Relaxed structures: Ag5FCl4

Biaxial strain was applied to Ag5FCl4 in the (100) plane. Positive strain is tensile. Indices refer to the conventional cell of the ordered crystal (I4/mmm). The atoms and the rest of the lattice relaxed, so that the only stress is the imposed one.

Ag5FCl4 (I4/mmm), +1% biaxial strain in the (100) plane, relaxed in PBEsol (GPAW):
{"group": "Immm", "cell": {"a": 5.252, "b": 8.73, "c": 8.955}, "sites": [["Ag", "2a", 0, 0, 0], ["Ag", "4h", 0, 0.2246, 0.5], ["Ag", "4j", 0, 0.5, 0.2289], ["Cl", "4g", 0, 0.2949, 0], ["Cl", "4i", 0, 0, 0.293], ["F", "2b", 0, 0.5, 0.5]]}

Ag5FCl4 (I4/mmm), +2% biaxial strain in the (100) plane, relaxed in PBEsol (GPAW):
{"group": "Immm", "cell": {"a": 5.304, "b": 8.604, "c": 9.044}, "sites": [["Ag", "2a", 0, 0, 0], ["Ag", "4h", 0, 0.2223, 0.5], ["Ag", "4j", 0, 0.5, 0.2303], ["Cl", "4g", 0, 0.2961, 0], ["Cl", "4i", 0, 0, 0.2926], ["F", "2b", 0, 0.5, 0.5]]}

Ag5FCl4 (I4/mmm), +3% biaxial strain in the (100) plane, relaxed in PBEsol (GPAW):
{"group": "Immm", "cell": {"a": 5.356, "b": 8.491, "c": 9.133}, "sites": [["Ag", "2a", 0, 0, 0], ["Ag", "4h", 0, 0.2202, 0.5], ["Ag", "4j", 0, 0.5, 0.2314], ["Cl", "4g", 0, 0.2971, 0], ["Cl", "4i", 0, 0, 0.2922], ["F", "2b", 0, 0.5, 0.5]]}

Ag5FCl4 (I4/mmm), +3% biaxial strain in the (100) plane, other dimensions held, relaxed in PBEsol (GPAW):
{"group": "Immm", "cell": {"a": 5.356, "b": 8.867, "c": 9.133}, "sites": [["Ag", "2a", 0, 0, 0], ["Ag", "4h", 0, 0.2234, 0.5], ["Ag", "4j", 0, 0.5, 0.2264], ["Cl", "4g", 0, 0.2935, 0], ["Cl", "4i", 0, 0, 0.2938], ["F", "2b", 0, 0.5, 0.5]]}
